Relaxed structures from a DFT study of the aqueous half-reaction [Cu(H3SiO4)(H2O)5]⁺ + e⁻ ⇌ [Cu(H3SiO4)(H2O)] + 4 H2O; ligand, in any protonation state: silicate

They can include metastable forms and fragments. Learned potentials proposed many of the starting structures.

A dissolved species (1 Cu, 5 H, 5 O and 1 Si atoms, singlet), relaxed in B3LYP-D4 in a continuum of water:
12
pbc="F F F"
Cu -0.103 1.67 0.529
O -0.926 0.053 0.262
Si -0.395 -1.311 -0.358
O -1.474 -2.553 -0.2
O 1.039 -1.703 0.38
O -0.193 -1.324 -2
O 0.754 3.369 0.799
H -1.821 -2.722 0.688
H 1.464 -2.528 0.103
H 0.426 -0.679 -2.371
H 0.955 3.591 1.725
H 0.274 4.137 0.443

A dissolved species (1 Cu, 7 H, 6 O and 1 Si atoms, singlet), relaxed in B3LYP-D4 in a continuum of water:
15
pbc="F F F"
Cu -0.251 -0.551 -1.719
O -0.141 0.826 0.137
Si 0.552 0.334 1.584
O -0.628 0.291 2.746
O 1.304 -1.024 1.294
O 1.469 1.578 2.179
O -1.424 0.572 -2.821
O 0.99 -1.863 -1.015
H -1.882 0.13 -3.555
H 0.648 -2.77 -1.01
H 2.275 1.795 1.689
H -0.671 1.637 0.139
H 1.148 -1.571 0.001
H -2.116 1.044 -2.326
H -1.273 -0.427 2.678

A dissolved species (1 Cu, 5 H, 5 O and 1 Si atoms, singlet), relaxed in B3LYP-D4 in a continuum of water:
12
pbc="F F F"
Cu 0.573 1.517 -0.449
O 0.769 -0.204 0.158
Si -0.306 -1.354 0.401
O 0.451 -2.686 1.036
O -1.157 -1.826 -0.936
O -1.566 -0.962 1.397
O 0.371 3.315 -1.094
H 1.411 -2.624 1.15
H -0.643 -2.09 -1.712
H -1.342 -0.662 2.29
H 0.47 4.011 -0.421
H 0.968 3.566 -1.82

A dissolved species (1 Cu, 5 H, 5 O and 1 Si atoms, singlet), relaxed in B3LYP-D4 in a continuum of water:
12
pbc="F F F"
Cu -1.404 -0.063 0.886
O -0.583 0.019 -0.752
Si 0.944 0.241 -1.146
O 1.965 -0.792 -0.341
O 1.161 0.11 -2.781
O 1.574 1.743 -0.877
O -2.285 -0.108 2.593
H -3.256 -0.076 2.558
H 1.6 -1.653 -0.089
H 0.617 -0.542 -3.244
H 1.733 1.997 0.043
H -2.068 -0.876 3.149

A dissolved species (1 Cu, 5 H, 5 O and 1 Si atoms, singlet), relaxed in B3LYP-D4 in a continuum of water:
12
pbc="F F F"
Cu -1.464 -1.043 0.048
O 1.379 1.916 -1.806
Si 0.856 0.949 -0.572
O -0.51 0.204 -0.9
O 0.789 2.063 0.649
O 2.004 -0.196 -0.218
O -2.508 -2.377 0.952
H 1.469 1.507 -2.678
H 0.485 1.751 1.513
H 2.891 0.124 0.003
H -3.342 -2.056 1.337
H -2.048 -2.842 1.672

A dissolved species (1 Cu, 5 H, 5 O and 1 Si atoms, singlet), relaxed in B3LYP-D4 in a continuum of water:
12
pbc="F F F"
Cu 0.393 0.877 -1.524
O -1.421 -0.062 1.386
Si 0.21 -0.361 1.338
O 0.861 0.564 0.221
O 0.475 -1.985 1.16
O 0.869 -0.136 2.837
O -0.039 1.299 -3.348
H -0.971 1.166 -3.593
H 0.848 0.762 3.198
H 0.235 -2.379 0.309
H 0.48 0.818 -4.016
H -1.941 -0.563 2.032

A dissolved species (1 Cu, 5 H, 5 O and 1 Si atoms, singlet), relaxed in B3LYP-D4 in a continuum of water:
12
pbc="F F F"
Cu 1.052 -0.659 -1.082
O -0.576 -0.037 2.248
Si -1.203 0.388 0.777
O -0.66 -0.478 -0.445
O -0.913 2.012 0.651
O -2.841 0.253 0.945
O 2.849 -0.837 -1.738
H -0.53 -0.983 2.45
H -0.012 2.282 0.419
H -3.375 0.303 0.139
H 3.211 -1.739 -1.724
H 2.999 -0.507 -2.641

A dissolved species (1 Cu, 5 H, 5 O and 1 Si atoms, singlet), relaxed in B3LYP-D4 in a continuum of water:
12
pbc="F F F"
Cu 1.538 0.563 -0.235
O -1.53 -0.323 1.664
Si -1.474 -0.2 0.015
O -0.267 0.677 -0.543
O -1.486 -1.763 -0.528
O -2.941 0.423 -0.422
O 3.425 0.471 0.117
H -1.394 0.49 2.171
H -0.642 -2.237 -0.52
H -3.051 0.692 -1.345
H 3.892 1.325 0.098
H 3.93 -0.116 -0.472

A dissolved species with 12 outer waters (1 Cu, 29 H, 17 O and 1 Si atoms, singlet), relaxed in B3LYP-D4 in a continuum of water:
48
pbc="F F F"
Cu -1.948 -0.977 0.576
O -0.655 -0.784 -0.749
Si 0.909 -0.545 -0.41
O 1.477 -1.694 0.631
O 1.788 -0.566 -1.798
O 1.227 0.896 0.305
O -3.191 -1.168 2.009
H -3.967 -1.716 1.809
H 1.291 -2.637 0.376
H 1.305 -0.775 -2.645
H 0.734 1.107 1.144
H -2.726 -1.595 2.802
O -1.579 0.506 -2.91
H -1.318 0.044 -2.065
H -2.508 0.276 -3.059
O 0.886 -4.193 -0.251
H 0.374 -4.699 0.398
H 0.242 -3.965 -0.963
O -0.77 -3.115 -2.191
H -1.663 -3.47 -2.316
H -0.881 -2.284 -1.662
O 0.621 -1.177 3.276
H 0.941 -1.457 2.389
H 0.402 -0.227 3.154
O 0.942 5.155 0.87
H 0.125 5.643 0.684
H 1.015 4.483 0.14
O 0.821 3.85 3.26
H 0.255 4.366 3.855
H 0.842 4.361 2.409
O -0.106 1.425 2.575
H -1.06 1.488 2.419
H 0.183 2.328 2.883
O 1.219 3.289 -1.079
H 1.242 2.421 -0.616
H 0.406 3.255 -1.638
O -1.056 3.18 -2.656
H -1.808 3.588 -2.2
H -1.297 2.224 -2.742
O -1.798 -2.149 3.984
H -1.772 -3.118 3.999
H -0.878 -1.862 3.727
O 0.356 -1.213 -3.997
H -0.018 -2.033 -3.611
H -0.36 -0.557 -3.845
O 3.937 -2.333 -1.93
H 4.615 -1.895 -2.463
H 3.203 -1.681 -1.878

A dissolved species with 12 outer waters (1 Cu, 31 H, 18 O and 1 Si atoms, singlet), relaxed in B3LYP-D4 in a continuum of water:
51
pbc="F F F"
Cu -0.416 0.034 0.677
O 0.783 -0.609 -0.67
Si 0.877 -0.16 -2.203
O 2.337 -0.578 -2.865
O -0.239 -0.876 -3.179
O 0.65 1.467 -2.309
O -1.531 -0.114 2.276
H -2.318 0.503 2.313
H 3.133 -0.303 -2.387
H -0.434 -1.842 -3.033
H 0.549 1.896 -3.201
H -0.973 0.058 3.088
O -0.458 2.329 0.038
H -0.05 2.183 -0.847
H 0.258 2.679 0.625
O 1.526 3.149 1.721
H 1.858 2.33 2.166
H 1.189 3.707 2.439
O 0.33 2.515 -4.766
H -0.295 3.257 -4.769
H -0.163 1.757 -5.171
O -2.992 3.208 0.277
H -2.992 4.151 0.502
H -2.036 2.967 0.157
O -3.65 1.499 2.281
H -3.458 2.185 1.589
H -3.739 1.992 3.111
O 2.952 -0.897 0.913
H 2.193 -0.763 0.287
H 2.867 -1.841 1.178
O 2.404 0.815 2.889
H 3.213 0.929 3.41
H 2.629 0.146 2.178
O 2.451 -3.613 1.43
H 2.181 -3.799 2.342
H 1.605 -3.56 0.919
O -0.714 -3.477 -2.653
H -1.661 -3.685 -2.673
H -0.462 -3.5 -1.695
O -1.877 -2.865 1.783
H -1.818 -1.917 2.041
H -1.722 -3.357 2.603
O -0.86 0.201 -5.611
H -1.825 0.252 -5.694
H -0.698 -0.254 -4.748
O 0.18 -3.198 -0.077
H 0.418 -2.257 -0.293
H -0.558 -3.123 0.574
O 0.123 0.344 4.311
H 0.989 0.466 3.845
H 0.245 -0.431 4.88
